Relaxed point defects in Lu2W3O12 (Pbcn)

Each is one defect in a periodic cell, named by the atoms that it adds and removes. Nearby atoms may have rearranged, and its site needn't be the most stable one. Unless it was free, the lattice is the bulk crystal's, which may come from another functional.

One interstitial O atom (Lu8O49W12), relaxed in r2SCAN with the lattice free:
69
Lattice="0.0161 9.8814 0.0141 -0.0028 0.0141 10.0322 13.8794 9.9181 10.0424" pbc="T T T"
O 1.187 10.693 1.714
O 2.28 3.601 2.101
W 0.029 9.634 2.537
O 0.901 8.641 3.716
W 1.985 3.888 3.827
W 4.984 8.835 3.835
O 1.912 5.635 4.119
O 0.438 3.15 4.276
O 5 10.512 4.358
O 3.284 3.173 4.805
O 3.708 8.056 4.799
Lu 1.692 7.429 5.352
Lu 5.306 12.438 5.389
O 7.389 11.766 5.729
O 7.838 6.346 6.455
O 5.778 4.307 6.592
O 1.271 9.137 6.684
O 2.333 6.318 7.134
O 4.661 11.422 7.224
W 0.055 0.265 7.5
W 6.949 5.254 7.533
O 9.175 11.251 7.936
O 8.109 14.031 8.334
O 0.884 1.29 8.684
O 6.071 6.185 8.756
W 2.068 5.996 8.861
W 4.947 10.966 8.915
O 5.003 9.195 9.038
O 1.999 4.243 9.122
O 0.525 6.717 9.353
O 6.495 11.663 9.423
Lu 8.559 12.384 9.735
Lu 12.343 17.324 9.716
O 3.381 6.695 9.822
O 3.647 11.61 9.936
O 10.365 8.217 10.209
O 10.574 13.066 10.227
Lu 1.636 2.478 10.359
Lu 5.357 7.478 10.359
O 7.517 8.039 10.475
O 13.435 13.067 10.706
O 8.842 10.579 10.943
O 11.951 15.534 10.917
W 8.967 8.816 11.121
W 11.887 13.781 11.188
O 7.787 13.673 11.346
O 13.11 18.504 11.393
O 5.823 5.908 11.838
O 5.385 9.169 11.927
O 4.089 8.428 12.16
W 6.95 14.615 12.595
O 9.132 8.409 12.844
O 11.614 13.466 12.913
O 12.675 10.668 13.391
O 6.032 13.522 13.647
O 8.143 15.505 13.559
O 6.479 8.054 14.339
Lu 8.597 7.429 14.735
Lu 12.253 12.384 14.722
O 10.245 11.754 15.302
O 10.627 16.684 15.273
O 13.484 16.685 15.77
O 8.84 9.287 15.867
O 12.003 14.207 15.917
W 8.918 11.023 16.227
W 11.939 15.952 16.227
O 13.07 11.195 16.369
O 11.67 16.231 17.958
O 12.787 19.014 18.386
